Relaxed structures: amorphous SiO2/HfO2 with an oxide layer of 50% Ac and 50% Ga

Each slab has the added oxide between SiO2 below and HfO2 above. Learned potentials melted, quenched and relaxed it. DFT then relaxed only its middle, for up to 12 steps.

A slab (Ac4Ga4Hf24O108Si24), relaxed in r2SCAN:
164
Lattice="10.5 0 0 0 10.5 0 0 0 29" pbc="T T F"
O 4.016 4.548 5.2
O 1.372 5.433 5.319
O 9.2 5.596 5.272
O 5.059 8.904 5.281
O 6.581 5.103 5.406
O 3.246 7.139 5.379
O 7.426 7.683 5.445
O 7.062 10.428 5.518
O 5.934 2.507 5.564
O 8.515 2.015 5.667
O 2.529 9.743 5.658
O 0.161 3.307 5.84
Si 2.9 5.617 5.787
Si 5.436 4.038 5.871
Si 7.759 6.128 5.854
Si 6.535 8.962 5.947
O 0.315 0.647 5.97
Si 0.003 4.905 5.993
Si 3.629 8.592 5.951
Si 7.073 1.446 6.097
Si 9.963 1.967 6.37
Si 1.467 10.311 6.743
O 2.956 5.472 7.413
O 5.168 4.098 7.487
O 7.894 6.068 7.465
O 0.84 8.974 7.461
O 10.377 5.223 7.592
O 3.792 8.636 7.587
O 6.391 8.9 7.586
O 7.075 1.338 7.716
O 2.117 0.875 7.817
O 5.305 6.587 7.946
O 9.82 1.981 7.99
Si 4.356 5.309 8.211
O 4.625 1.343 8.295
Si 5.158 8.145 8.328
Si 9.157 5.873 8.445
Si 0.012 8.704 8.837
O 9.422 9.926 8.866
Si 3.156 1.305 8.969
Si 6.096 1.548 8.982
O 9.741 7.284 8.986
Si 9.807 0.946 9.277
O 2.795 2.704 9.597
O 8.517 4.956 9.609
O 6.523 2.994 9.695
O 3.91 5.223 9.769
O 5.293 8.417 9.896
O 3.138 0.037 10.004
O 6.297 0.398 10.085
O 0.738 0.843 10.077
O 1.041 8.781 10.088
Si 7.273 4.229 10.432
O 8.932 1.494 10.523
Si 1.734 10.144 10.689
Si 5.926 9.538 10.91
Ac 1.248 3.707 10.984
O 6.13 5.263 11.013
Si 4.495 5.311 11.296
O 8.214 3.88 11.708
O 7.229 8.984 11.687
O 4.794 9.9 11.992
Si 9.518 1.262 12.079
O 3.953 3.926 12.078
O 3.835 6.501 12.145
O 1.868 10.096 12.259
O 0.232 2.211 12.409
O 0.928 5.56 12.425
O 9.61 10.183 12.521
O 8.231 1.631 13.038
O 6.192 3.233 13.099
Si 7.773 3.173 13.115
Ga 2.206 6.635 13.173
O 4.168 1.571 13.346
Ga 7.758 9.802 13.272
Si 4.619 3.11 13.357
Ac 9.141 6.577 13.396
Si 4.78 0.036 13.471
Ga 0.691 9.675 13.574
O 0.831 7.844 13.809
O 6.284 0.034 14.081
O 8.532 4.103 14.173
O 3.894 9.574 14.43
O 8.393 8.595 14.457
O 6.55 6.105 14.63
O 4.357 3.891 14.763
O 2.888 6.331 14.859
O 0.52 0.047 15.117
Hf 4.788 6.038 15.448
O 9.07 6.19 15.838
Hf 7.623 4.705 15.882
O 6.924 2.713 15.95
O 4.115 1.179 16.248
Hf 4.065 9.737 16.378
Hf 4.687 2.954 16.667
Ac 1.108 6.854 16.692
O 4.793 7.663 16.699
Ac 7.808 8.387 16.805
O 5.73 4.946 16.851
O 2.273 9.17 16.97
Hf 0.58 10.338 17.024
O 8.794 0.215 17.363
O 10.138 8.532 17.402
O 3.155 3.957 17.485
O 8.55 4.017 17.558
O 5.807 9.938 17.573
Hf 7.767 2.049 17.702
O 1.662 1.341 17.791
O 5.891 2.755 18.29
O 0.544 5.273 18.536
O 2.983 6.541 18.64
Ga 4.6 7.403 18.632
O 9.553 2.053 18.85
O 6.119 6.458 18.958
Hf 2.471 4.709 19.162
Hf 9.698 3.965 19.264
Hf 6.013 4.558 19.366
O 3.952 1.001 19.509
O 7.347 1.06 19.506
O 0.625 10.185 19.523
Hf 5.614 10.474 19.484
Hf 9.072 10.465 19.498
Hf 2.005 1.173 19.659
O 7.802 9 19.831
O 1.084 3.184 19.947
O 4.496 8.769 19.851
O 7.777 3.87 19.984
O 4.21 3.963 19.983
O 2.502 4.899 21.554
O 6.004 4.9 21.553
O 9.503 4.899 21.552
O 2.501 10.151 21.565
O 6.004 10.15 21.563
O 9.501 10.151 21.568
O 2.503 2.37 21.752
O 6 2.371 21.753
O 9.501 2.372 21.754
O 2.502 7.625 21.758
O 6.001 7.624 21.757
O 9.502 7.624 21.758
Hf 0.752 3.485 22.035
Hf 4.252 3.484 22.037
Hf 7.75 3.486 22.035
Hf 0.752 8.739 22.05
Hf 4.253 8.737 22.047
Hf 7.752 8.738 22.049
Hf 2.502 0.901 23.147
Hf 6.001 0.899 23.146
Hf 9.5 0.903 23.149
Hf 2.501 6.146 23.14
Hf 6.001 6.147 23.14
Hf 9.501 6.145 23.14
O 0.751 4.851 23.51
O 4.253 4.85 23.51
O 7.754 4.852 23.51
O 0.753 10.105 23.525
O 4.256 10.103 23.521
O 7.75 10.104 23.524
O 0.752 2.047 23.564
O 4.25 2.045 23.568
O 7.75 2.047 23.566
O 0.752 7.291 23.569
O 4.25 7.291 23.57
O 7.75 7.291 23.568

A slab (Ac4Ga4Hf24O108Si24), relaxed in r2SCAN:
164
Lattice="10.5 0 0 0 10.5 0 0 0 29" pbc="T T F"
O 4.233 2.712 5.125
O 6.726 3.791 5.055
O 1.91 1.123 5.514
O 9.252 4.657 5.551
Si 5.255 3.833 5.74
O 4.84 5.424 5.719
O 0.233 6.815 5.868
O 0.331 9.541 5.89
Si 3.357 1.663 6.041
Si 7.985 3.82 6.083
O 4.16 0.255 6.269
O 8.543 8.26 6.343
O 8.288 2.269 6.401
Si 10.364 5.351 6.506
Si 10.164 8.204 6.503
Si 1.011 0.326 6.616
O 1.026 4.237 6.649
O 6.202 9.382 6.743
O 4.175 7.852 6.875
Si 4.406 6.244 7.084
Si 4.647 9.438 7.122
O 10.489 1.35 7.321
O 2.946 2.609 7.322
O 5.408 3.419 7.337
Si 7.622 9.087 7.396
O 7.623 4.59 7.473
O 3.037 5.492 7.475
Si 8.918 1.454 7.639
Si 2.288 4.052 7.65
O 8.337 10.475 7.733
O 1.908 10.267 7.84
O 9.9 5.67 8.039
O 10.433 8.205 8.117
Si 6.268 4.406 8.326
O 5.475 5.844 8.293
O 4.267 9.809 8.663
O 7.386 8.302 8.782
O 8.599 2.178 9.037
Si 10.288 6.881 9.044
O 1.749 4.024 9.159
Si 2.77 10.161 9.232
O 6.675 3.86 9.816
O 1.079 6.389 9.813
O 2.69 1.13 9.944
O 9.25 7.356 10.205
Si 7.813 2.747 10.299
Si 7.778 7.995 10.3
O 2.414 9.034 10.29
Si 1.798 5.012 10.471
O 6.932 1.563 10.954
O 3.033 5.975 11.011
O 7.492 9.416 11.026
O 2.921 3.579 11.208
Si 2.454 2.03 11.255
O 7.06 6.86 11.281
O 8.897 3.271 11.378
Ga 2.659 7.747 11.53
O 0.631 4.636 11.603
O 0.86 2.024 11.693
Si 7.168 0.255 11.865
Si 10.386 3.282 12.07
O 3.429 1.422 12.415
O 1.069 7.903 12.421
Ac 4.526 4.912 12.555
O 5.749 0.106 12.716
Si 7.621 6.668 12.829
O 4.036 7.6 12.798
O 8.405 0.435 12.881
O 9.24 6.491 12.929
Si 4.729 1.263 13.345
Si 0.035 7.391 13.462
O 6.753 5.54 13.592
O 7.315 8.087 13.566
O 10.165 3.309 13.711
O 5.452 2.617 13.792
Ga 8.398 9.554 14.03
O 9.913 8.614 14.409
O 4.111 0.373 14.595
O 0.677 6.416 14.623
Ac 5.123 8.467 14.593
Ga 10.311 4.815 14.775
O 3.615 4.855 14.781
O 7.237 9.974 15.361
O 1.504 0.777 15.46
Ac 6.804 3.922 15.721
Si 3.001 0.294 15.81
O 8.852 5.206 15.782
Hf 0.068 2.089 15.919
O 1.049 3.843 15.912
O 8.537 1.967 15.961
O 3.148 9.181 16.091
Hf 2.85 4.777 16.495
Ac 9.835 7.457 16.75
O 4.298 6.528 16.941
Hf 7.571 0.438 17.046
O 3.641 1.196 16.98
O 1.549 6.297 17.349
O 4.567 4.016 17.382
O 9.172 9.806 17.46
Hf 2.975 7.874 17.633
O 6.132 9.608 17.677
O 0.093 1.999 17.833
O 6.341 2.134 17.817
O 6.817 5.79 18.136
O 1.274 8.928 18.065
O 2.48 3.426 18.517
Hf 4.183 2.181 18.567
Hf 4.923 5.573 18.801
O 9.664 6.119 18.791
O 3.746 8.994 19.129
O 3.1 6.318 19.297
Ga 9.203 9.79 19.339
O 7.906 0.632 19.361
Hf 1.082 2.361 19.462
Hf 1.099 5.925 19.528
Hf 6.018 9.289 19.54
O 2.652 1.04 19.558
O 8.058 8.319 19.581
Hf 7.054 2.447 19.724
Hf 7.927 6.096 19.722
Hf 1.927 9.638 19.769
O 5.256 3.795 19.935
O 8.078 4.068 19.907
O 5.636 7.304 20.037
O 0.137 0.339 20.076
O 5.36 0.79 20.061
O 0.406 4.125 20.173
O 0.608 7.732 20.227
O 1.48 2.351 21.767
O 6.73 2.353 21.766
O 1.477 5.841 21.768
O 6.729 5.843 21.768
O 1.476 9.342 21.764
O 6.725 9.347 21.762
O 4.202 2.343 21.967
O 9.451 2.345 21.96
O 4.2 5.841 21.967
O 9.45 5.844 21.964
O 4.197 9.339 21.96
O 9.449 9.345 21.955
Hf 0.063 0.595 22.246
Hf 5.311 0.591 22.248
Hf 0.063 7.594 22.247
Hf 0.066 4.094 22.25
Hf 5.317 4.093 22.254
Hf 5.312 7.591 22.25
Hf 7.977 9.343 23.346
Hf 2.728 2.341 23.354
Hf 7.978 2.343 23.35
Hf 2.726 5.838 23.355
Hf 7.978 5.844 23.353
Hf 2.725 9.337 23.351
O 1.429 0.595 23.72
O 6.681 0.597 23.72
O 1.433 4.093 23.728
O 6.684 4.096 23.73
O 1.429 7.59 23.723
O 6.681 7.598 23.721
O 3.87 0.586 23.773
O 9.122 0.591 23.771
O 3.875 4.089 23.78
O 9.125 4.092 23.774
O 3.871 7.591 23.778
O 9.122 7.597 23.772

A slab (Ac4Ga4Hf24O108Si24), relaxed in r2SCAN:
164
Lattice="10.5 0 0 0 10.5 0 0 0 30" pbc="T T F"
O 2.177 1.953 5.285
O 4.917 3.121 5.547
O 10.025 1.533 5.703
O 7.594 2.522 5.799
O 1.139 9.95 5.805
O 7.888 10.375 5.932
Si 1.027 1.058 6.063
Si 3.613 2.255 6.058
O 4.228 0.771 6.232
Si 8.544 1.323 6.347
O 7.317 7.693 6.329
Si 6.32 3.353 6.384
O 6.665 4.953 6.391
O 0.892 7.412 6.543
O 9.104 5.886 6.664
O 3.289 8.769 6.683
O 0.946 4.78 6.886
Si 1.653 8.799 6.852
Si 7.343 9.203 6.932
Si 7.544 6.204 6.971
Si 0.102 6.146 7.193
Si 4.272 9.977 7.201
O 5.803 9.532 7.324
O 3.107 3.1 7.358
O 1.308 1.248 7.668
O 6.145 2.661 7.862
Si 2.081 4.221 7.893
O 8.712 1.345 7.992
O 3.034 5.487 8.249
O 8.376 9.32 8.212
O 1.35 9.315 8.393
O 3.615 0.023 8.586
O 7.179 6.339 8.55
Si 2.012 0.276 8.78
O 10.498 6.438 8.773
Si 8.544 0.18 9.116
O 5.219 4.602 9.091
O 1.145 3.998 9.231
Si 4.169 5.767 9.345
Si 5.714 3.118 9.367
O 4.943 7.189 9.353
Si 0.197 5.18 9.903
Si 6.511 6.96 9.893
O 7.157 0.364 9.984
O 1.946 1.136 10.126
O 4.501 2.264 10.05
O 9.748 0.045 10.197
O 6.98 3.179 10.361
O 9.232 4.67 10.375
O 7.062 8.389 10.498
O 3.571 5.596 10.822
Si 3.171 1.873 10.911
O 6.513 5.988 11.142
Si 8.3 3.596 11.178
Si 7.008 9.817 11.238
O 9.195 2.268 11.333
O 1.036 5.49 11.303
O 2.577 3.211 11.587
Si 9.503 0.733 11.677
Si 2.508 4.817 11.752
O 3.538 0.762 12.002
O 5.728 9.872 12.224
O 8.167 10.412 12.267
O 7.93 4.014 12.706
O 0.104 0.68 12.813
Si 4.192 10.053 12.806
O 3.544 8.591 12.856
O 2.925 5.295 13.207
Ac 5.576 6.656 13.181
O 7.692 7.793 13.399
O 10.236 8.619 13.512
Ac 1.761 7.256 13.919
O 4.433 0.137 14.299
Si 7.697 3.9 14.306
Si 8.978 7.965 14.284
Hf 0.109 0.034 14.692
O 6.78 5.16 14.728
O 7.138 2.521 14.921
Ac 6.757 0.147 15.04
O 1.728 1.023 15.088
O 9.156 3.89 15.132
O 9.389 6.67 15.221
O 6.092 8.085 15.42
O 8.796 9.137 15.487
O 1.137 8.97 15.628
Ga 3.382 0.843 15.729
O 3.53 6.985 15.68
O 9.28 1.115 15.824
O 1.486 5.415 15.845
Ga 10.233 5.182 15.855
O 4.792 1.762 16.395
Ga 4.652 8.214 16.443
O 3.704 9.694 16.698
Ac 7.076 6.316 16.93
Hf 8.669 2.657 16.957
Hf 2.888 5.814 17.215
O 7.168 4.027 17.336
O 4.506 4.677 17.344
Ga 8.732 9.266 17.358
Hf 1.812 9.425 17.365
O 9.75 4.539 17.545
O 6.932 9.675 17.599
O 2.345 0.94 17.733
Hf 5.491 3.017 17.665
O 10.368 9.987 17.821
O 7.153 1.682 17.972
O 4.949 7.315 18.103
O 1.927 7.516 18.142
O 8.689 7.685 18.358
O 1.963 4.622 18.591
O 9.726 2.24 18.74
Hf 0.282 4.042 19.169
Hf 6.565 0.247 19.299
Hf 3.23 0.862 19.459
O 4.969 2.127 19.535
O 4.629 9.869 19.505
Hf 10.465 0.435 19.623
O 1.892 9.773 19.668
O 8.534 10.312 19.675
O 1.485 2.132 19.931
Hf 5.134 7.774 20.045
Hf 1.414 7.671 20.11
O 0.081 6.046 20.279
Hf 8.437 8.199 20.27
O 6.784 6.495 20.358
O 3.309 6.76 20.462
O 10.326 8.853 20.587
O 6.661 9.042 20.564
O 10.296 3.737 21.267
O 3.362 3.829 21.31
O 6.855 3.8 21.261
O 10.12 1.241 21.549
O 6.861 1.315 21.48
O 3.345 1.312 21.555
Hf 5.112 2.806 21.703
Hf 1.679 2.817 21.821
Hf 8.522 2.775 21.847
O 1.559 7.225 22.133
O 5.061 7.224 22.128
O 8.573 7.221 22.132
Hf 3.33 5.691 22.33
Hf 6.835 5.688 22.33
Hf 10.331 5.687 22.332
O 1.579 4.702 22.829
O 5.081 4.704 22.827
O 8.579 4.698 22.837
O 1.564 9.795 22.81
O 5.069 9.797 22.798
O 8.564 9.791 22.813
Hf 3.311 0.396 23.347
Hf 6.812 0.396 23.358
Hf 10.309 0.394 23.357
O 1.569 1.732 23.512
O 5.068 1.732 23.514
O 8.57 1.728 23.53
Hf 1.566 8.127 23.939
Hf 5.067 8.132 23.933
Hf 8.57 8.124 23.94
O 3.32 6.877 24.071
O 6.82 6.879 24.068
O 10.321 6.873 24.077
O 3.322 9.318 24.65
O 6.81 9.317 24.659
O 10.316 9.314 24.659

A slab (Ac4Ga4Hf24O108Si24), relaxed in r2SCAN:
164
Lattice="10.5 0 0 0 10.5 0 0 0 29" pbc="T T F"
O 7.251 0.693 5.144
O 4.544 0.043 5.228
O 0.292 7.362 5.175
O 1.915 9.595 5.3
O 9.718 9.804 5.26
O 3.735 7.748 5.37
O 5.562 2.706 5.618
O 0.119 4.393 5.593
Si 0.486 8.895 5.745
Si 5.759 1.071 5.781
Si 3.477 9.357 5.75
Si 8.717 0.44 5.876
O 9.642 1.796 5.875
O 4.323 5.068 5.875
Si 0.344 5.976 6.072
Si 3.5 6.407 6.331
Si 5.507 4.121 6.49
O 1.92 6.02 6.549
Si 10.071 3.192 6.587
O 6.832 5.11 6.622
O 9.479 6.137 7.001
O 8.28 10.356 7.348
O 5.866 0.78 7.378
O 8.721 3.647 7.352
O 0.529 8.757 7.379
O 3.595 9.379 7.379
Si 8.234 5.179 7.489
O 0.654 3.058 7.803
O 4.152 6.838 7.758
O 6.113 8.684 7.764
O 5.189 3.599 7.998
Si 6.819 10.139 8.031
Si 4.563 8.34 8.183
O 0.574 0.648 8.375
Si 0.458 9.596 8.751
Si 0.373 2.056 9.053
O 8.06 5.474 9.063
O 7.158 0.055 9.562
O 9.354 1.799 9.618
Si 4.806 3.991 9.609
O 1.653 8.998 9.628
O 9.6 9.591 9.643
O 4.295 8.517 9.752
O 3.797 5.196 9.994
Si 8.674 0.364 10.082
O 1.535 2.34 10.118
O 4.161 2.665 10.364
O 6.18 4.397 10.417
Si 2.989 9.194 10.507
O 3.262 0.269 10.625
Si 7.691 4.964 10.558
Si 2.873 1.819 10.871
O 8.508 3.724 11.219
O 8.13 6.22 11.501
Hf 3.578 6.393 11.628
O 8.591 0.483 11.698
O 2.85 8.239 11.774
O 9.26 8.552 12.14
O 2.446 1.84 12.45
O 10.364 2.381 12.494
Si 8.912 3.061 12.628
O 5.229 6.628 12.591
O 6.037 9.21 12.585
Si 8.695 7.161 12.696
Si 9.328 10.032 12.809
O 2.51 5.646 13.004
O 0.438 10.467 12.984
Si 1.031 1.508 13.216
Si 5.974 7.834 13.374
O 7.699 2.429 13.524
O 9.958 6.664 13.629
O 9.239 4.223 13.721
O 7.482 7.276 13.757
Ac 6.004 0.467 14.147
O 8.656 10.108 14.251
Si 9.834 5.411 14.64
Ga 2.258 6.345 14.658
O 1.204 1.737 14.79
O 5.439 8.125 14.893
O 2.15 8.168 14.999
O 0.833 5.073 15.181
O 3.966 10.496 15.429
Hf 7.92 3.345 15.45
O 6.215 4.495 15.707
Ga 3.843 8.703 15.729
O 8.709 5.362 15.752
Ac 0.211 9.542 15.828
Ga 1.157 3.278 15.912
O 3.146 3.37 15.933
O 3.511 6.177 15.948
O 6.909 1.717 16.075
O 9.692 2.708 16.229
Ga 4.455 4.599 16.2
Ac 6.934 6.891 16.831
O 9.335 7.911 16.857
Ac 3.345 1.464 17.538
O 4.449 8.193 17.466
O 1.208 2.908 17.749
O 1.077 0.238 17.825
O 5.3 0.047 17.916
O 8.627 0.177 17.914
O 4.783 5.417 17.932
O 1.504 8.123 17.856
O 1.438 5.564 18.006
Hf 6.819 1.328 18.08
O 8.572 5.781 18.231
Hf 3.135 6.772 18.22
Hf 10.088 1.736 18.34
Hf 10.312 6.84 18.28
O 5.469 2.759 18.363
O 8.211 2.785 18.464
O 6.831 8.334 19.104
Hf 4.97 9.291 19.412
Hf 1.506 4.139 19.512
Hf 1.5 9.485 19.48
O 3.161 3.05 19.551
Hf 4.853 4.213 19.566
Hf 8.576 4.391 19.605
O 10.126 8.298 19.636
Hf 8.449 9.47 19.564
O 3.262 8.158 19.719
O 3.213 0.15 19.837
O 10.291 3.052 19.829
O 6.84 0.334 20.005
O 10.241 0.335 20.003
O 6.702 5.079 20.042
O 3.207 5.556 19.978
O 10.31 5.574 20.041
O 1.493 4.333 21.658
O 4.993 4.331 21.656
O 8.49 4.333 21.659
O 1.494 9.584 21.655
O 4.991 9.58 21.657
O 8.49 9.583 21.654
O 1.491 6.858 21.849
O 1.493 1.61 21.851
O 4.992 1.607 21.851
O 8.492 1.609 21.85
O 4.992 6.855 21.851
O 8.491 6.858 21.85
Hf 3.241 0.493 22.142
Hf 6.741 0.492 22.141
Hf 10.242 0.495 22.138
Hf 3.241 5.742 22.139
Hf 6.741 5.742 22.142
Hf 10.241 5.744 22.142
Hf 1.493 3.078 23.242
Hf 4.993 3.077 23.24
Hf 8.492 3.078 23.241
Hf 1.493 8.328 23.238
Hf 4.992 8.326 23.24
Hf 8.492 8.329 23.238
O 3.243 4.369 23.613
O 6.739 4.369 23.614
O 10.242 4.372 23.615
O 3.241 9.619 23.614
O 6.742 9.619 23.613
O 10.241 9.621 23.607
O 3.242 1.928 23.668
O 6.743 1.928 23.667
O 10.242 1.93 23.666
O 3.241 7.178 23.664
O 6.742 7.178 23.667
O 10.242 7.181 23.666

A slab (Ac4Ga4Hf24O108Si24), relaxed in r2SCAN:
164
Lattice="10.5 0 0 0 10.5 0 0 0 29" pbc="T T F"
O 6.674 5.241 5.34
O 9.338 4.465 5.481
O 5.724 2.921 5.585
O 8.583 6.984 5.57
O 5.652 0.36 5.714
O 3.814 4.537 5.795
O 0.122 8.522 5.812
O 7.84 9.416 5.808
O 0.932 2.723 5.857
Si 5.435 4.437 6.039
Si 8.158 5.497 5.97
O 5.369 8.294 5.96
O 1.144 0.239 6.055
O 3.397 1.702 6.148
O 3.029 6.829 6.176
Si 9.041 8.372 6.226
Si 5.002 1.686 6.33
Si 0.051 3.935 6.435
Si 6.322 9.556 6.374
Si 1.845 1.586 6.557
O 1.177 5.092 6.657
O 2.973 9.179 6.702
Si 1.333 9.261 6.659
Si 2.759 5.348 6.758
Si 4.019 7.942 6.792
O 5.596 4.886 7.601
O 8.157 5.403 7.597
O 9.838 3.473 7.829
O 8.956 8.503 7.848
O 5.412 1.902 7.876
O 6.14 9.698 7.992
O 1.737 1.59 8.177
O 4.577 7.365 8.229
O 0.969 8.95 8.215
O 3.217 5.222 8.341
Si 8.679 4.283 8.648
Si 4.744 5.787 8.654
O 9.903 0.354 8.91
Si 9.995 9.21 8.86
O 7.448 3.324 9.106
Si 6.23 2.275 9.22
Si 0.794 1.133 9.412
Si 5.852 9.98 9.544
O 6.705 0.853 9.91
O 4.314 10.281 9.946
O 9.062 4.935 10.102
O 5.315 5.753 10.11
O 5.184 2.967 10.213
O 1.675 0.116 10.32
O 0.456 2.443 10.286
O 9.835 8.626 10.341
O 6.467 8.692 10.322
Si 3.137 0.192 11.039
O 3.268 1.806 11.407
Si 8.553 4.569 11.635
Si 5.631 5.358 11.628
Si 4.537 2.774 11.681
O 6.949 4.433 11.728
Si 0.343 3.008 11.792
Si 6.607 8.293 11.877
O 9.187 3.093 12.034
O 0.968 4.456 12.038
Si 9.775 8.653 11.957
O 4.412 4.397 12.181
O 6.02 6.812 12.278
O 8.186 8.332 12.309
O 3.149 9.694 12.278
O 9.965 10.214 12.519
O 0.317 7.654 12.622
O 5.898 9.453 12.732
O 0.938 1.909 12.848
O 8.965 5.634 12.759
O 5.377 2.116 12.856
Ga 0.292 5.863 13.022
Ac 7.41 0.89 13.313
Si 0.269 0.675 13.614
Ga 4.263 9.355 13.704
O 9.605 1.301 14.62
O 4.766 7.894 14.652
O 1.025 10.234 14.665
O 0.801 5.606 14.755
O 3.845 0.143 14.916
Ac 7.491 7.049 15.029
O 7.865 9.67 14.952
Ac 4.728 3.297 15.14
O 6.969 2.33 15.175
O 5.674 5.449 15.24
O 9.8 8.07 15.687
Ga 4.324 6.605 15.864
Ga 0.777 7.103 15.946
Hf 9.563 10.045 15.888
O 8.597 4.815 16.045
O 3.049 5.301 16.184
O 2.331 8.062 16.238
Hf 2.5 10.038 16.227
O 2.439 2.544 16.252
Hf 8.426 2.814 16.398
Hf 1.351 4.311 16.41
O 8.588 0.748 17.224
O 10.312 3.164 17.285
O 0.698 10.312 17.255
O 0.433 5.978 17.397
O 4.88 3.224 17.647
O 4.764 7.046 17.625
O 7.643 7.067 17.578
O 3.694 0.287 17.753
Hf 8.643 5.412 18.03
O 7.694 3.472 18.077
Hf 3.144 2.318 18.191
O 1.974 4.032 18.461
O 6.714 9.288 18.792
Ac 2.574 6.603 18.951
Hf 6.091 7.222 19.041
Hf 8.168 0.189 19.084
O 6.624 1.399 19.325
O 1.61 1.601 19.33
Hf 0.268 3.188 19.302
Hf 5.961 3.605 19.305
Hf 0.784 10.199 19.323
Hf 5.081 10.436 19.281
O 7.012 5.413 19.372
O 2.001 8.81 19.362
O 9.517 9.216 19.614
O 9.773 4.937 19.68
O 9.552 1.593 19.773
O 4.29 1.812 19.823
O 4.472 5.105 19.783
O 4.551 8.556 19.823
O 0.442 3.436 21.415
O 5.69 3.422 21.408
O 0.45 6.941 21.425
O 5.698 6.917 21.416
O 0.448 10.427 21.418
O 5.696 10.418 21.413
O 3.161 3.425 21.601
O 8.414 3.431 21.608
O 3.168 6.928 21.613
O 8.419 6.93 21.62
O 3.167 10.425 21.61
O 8.417 10.426 21.614
Hf 4.277 1.676 21.89
Hf 9.527 1.68 21.895
Hf 4.281 5.174 21.891
Hf 9.531 5.18 21.904
Hf 4.283 8.675 21.897
Hf 9.536 8.68 21.909
Hf 1.693 3.428 22.998
Hf 6.939 3.424 22.996
Hf 1.699 6.93 23.008
Hf 6.944 6.922 23.005
Hf 1.694 10.429 23.003
Hf 6.943 10.423 23.001
O 0.393 1.687 23.369
O 2.837 1.679 23.42
O 5.642 1.675 23.367
O 8.084 1.676 23.42
O 0.401 5.184 23.378
O 2.843 5.174 23.419
O 5.646 5.168 23.37
O 8.089 5.173 23.429
O 0.399 8.688 23.389
O 2.842 8.68 23.425
O 5.647 8.671 23.374
O 8.089 8.676 23.431

A slab (Ac4Ga4Hf24O108Si24), relaxed in r2SCAN:
164
Lattice="10.5 0 0 0 10.5 0 0 0 29" pbc="T T F"
O 9.456 5.36 5.133
O 4.896 7.964 5.128
O 6.75 5.894 5.154
O 4.37 0.25 5.429
O 0.571 7.324 5.429
O 1.628 4.806 5.515
O 2.514 9.02 5.53
O 4.18 5.397 5.587
Si 5.356 6.507 5.748
O 6.089 2.103 5.896
O 3.513 2.834 5.874
Si 0.357 5.767 5.868
Si 4.083 9.208 5.853
O 0.042 10.028 5.883
Si 8.049 5.33 5.959
Si 1.043 8.726 6.09
Si 4.574 1.642 6.247
Si 3.06 4.377 6.188
O 7.927 3.803 6.468
O 8.487 1.21 6.665
Si 7.349 2.369 6.876
Si 9.803 0.37 7.087
O 8.207 6.273 7.28
O 5.62 6.753 7.33
O 4.476 9.098 7.434
O 0.142 5.611 7.489
O 1.114 8.47 7.682
O 0.369 1.413 7.792
O 2.906 4.525 7.811
O 4.504 1.344 7.852
O 9.441 9.755 8.216
Si 4.758 7.742 8.268
O 6.78 2.412 8.412
Si 9.351 6.058 8.394
O 3.315 7.041 8.434
Si 0.017 8.71 8.839
Si 5.541 1.579 9.053
Si 3.138 5.552 9.075
O 9.628 7.422 9.17
Si 0.666 1.785 9.309
O 1.349 3.22 9.428
O 9.032 4.948 9.512
O 5.877 0.118 9.608
O 5.437 8.096 9.682
O 1.791 0.837 9.947
O 4.518 5.31 9.934
O 9.776 1.84 10.156
O 0.842 8.992 10.192
O 4.938 2.409 10.294
O 2.014 5.4 10.279
Si 5.126 9.478 10.487
O 3.505 9.582 10.647
Si 1.655 3.906 10.848
O 6.915 5.708 10.84
Si 1.944 9.998 10.825
Si 8.43 5.199 11.008
Si 5.383 5.588 11.286
Si 9.564 2.6 11.575
Si 4.472 2.875 11.744
O 2.898 3.275 11.7
O 8.364 3.686 11.661
O 0.404 3.541 11.837
O 9.316 6.257 11.81
O 5.809 9.62 11.922
O 5.232 4.23 12.237
O 4.983 6.796 12.268
O 1.476 10.273 12.329
O 9.251 1.426 12.623
O 4.766 1.851 12.975
Ga 9.103 7.34 13.235
O 9.194 9.174 13.191
Hf 5.505 10.472 13.637
Si 9.067 0.207 13.687
Ga 5.881 7.054 13.819
O 7.624 6.491 14.07
O 3.651 9.872 14.099
Ga 1.766 10.355 14.063
O 7.595 0.445 14.379
O 10.31 6.646 14.507
O 6.151 8.733 14.47
O 10.357 0.501 14.716
O 4.987 6.052 15.148
O 2.299 1.327 15.227
Ac 4.322 3.302 15.155
O 1.683 9.233 15.653
O 5.175 0.675 15.79
Ga 0.637 1.787 15.873
Ac 8.479 5.119 15.889
O 2.572 6.587 16.038
Hf 0.786 7.426 15.969
Hf 3.518 10.085 16.21
O 9.838 3.009 16.31
Si 4.14 6.812 16.324
O 6.379 3.659 16.442
O 4.522 8.394 16.502
O 9.443 8.547 16.491
Ac 7.078 9.581 16.461
O 2.583 3.558 16.692
O 10.378 6.065 17.331
O 4.534 6.15 17.741
O 0.881 1.511 17.826
O 7.873 1.499 18.029
O 7.691 6.72 17.981
O 4.48 2.261 18.292
Hf 6.395 3.012 18.264
Hf 9.412 7.727 18.258
O 3.286 10.247 18.276
Hf 9.692 2.687 18.356
Hf 2.422 3 18.497
O 8.239 4.086 18.582
O 0.94 7.852 18.602
O 6.129 10.011 18.982
O 0.556 3.96 19.058
O 9.103 9.455 19.255
O 5.91 4.516 19.547
O 2.85 4.681 19.484
Hf 1.089 5.936 19.526
Ac 1.094 10.146 19.503
Hf 4.528 0.667 19.57
Hf 7.802 0.372 19.748
Hf 7.597 5.691 19.706
Hf 4.407 5.982 19.661
O 9.552 1.596 20.111
O 9.588 6.534 20.092
O 2.703 1.602 20.161
O 6.243 1.78 20.2
O 6.135 7 20.234
O 2.716 7.064 20.23
O 0.904 0.473 21.82
O 4.414 0.473 21.822
O 7.905 0.472 21.825
O 0.904 5.724 21.82
O 4.411 5.724 21.823
O 7.905 5.721 21.824
O 0.903 2.997 22.013
O 4.406 2.998 22.015
O 7.903 2.997 22.021
O 0.906 8.248 22.012
O 4.408 8.248 22.016
O 7.906 8.247 22.018
Hf 2.656 1.884 22.304
Hf 6.155 1.881 22.309
Hf 9.653 1.882 22.307
Hf 2.656 7.134 22.304
Hf 6.157 7.131 22.308
Hf 9.655 7.133 22.306
Hf 0.905 4.468 23.402
Hf 4.406 4.468 23.405
Hf 7.904 4.467 23.407
Hf 0.907 9.718 23.403
Hf 4.409 9.718 23.405
Hf 7.907 9.717 23.407
O 2.657 0.51 23.773
O 6.156 0.508 23.783
O 9.656 0.51 23.78
O 2.654 3.32 23.828
O 6.152 3.317 23.835
O 9.656 3.319 23.832
O 2.654 5.76 23.774
O 6.155 5.758 23.781
O 9.654 5.76 23.779
O 2.656 8.57 23.83
O 6.157 8.567 23.834
O 9.659 8.569 23.83
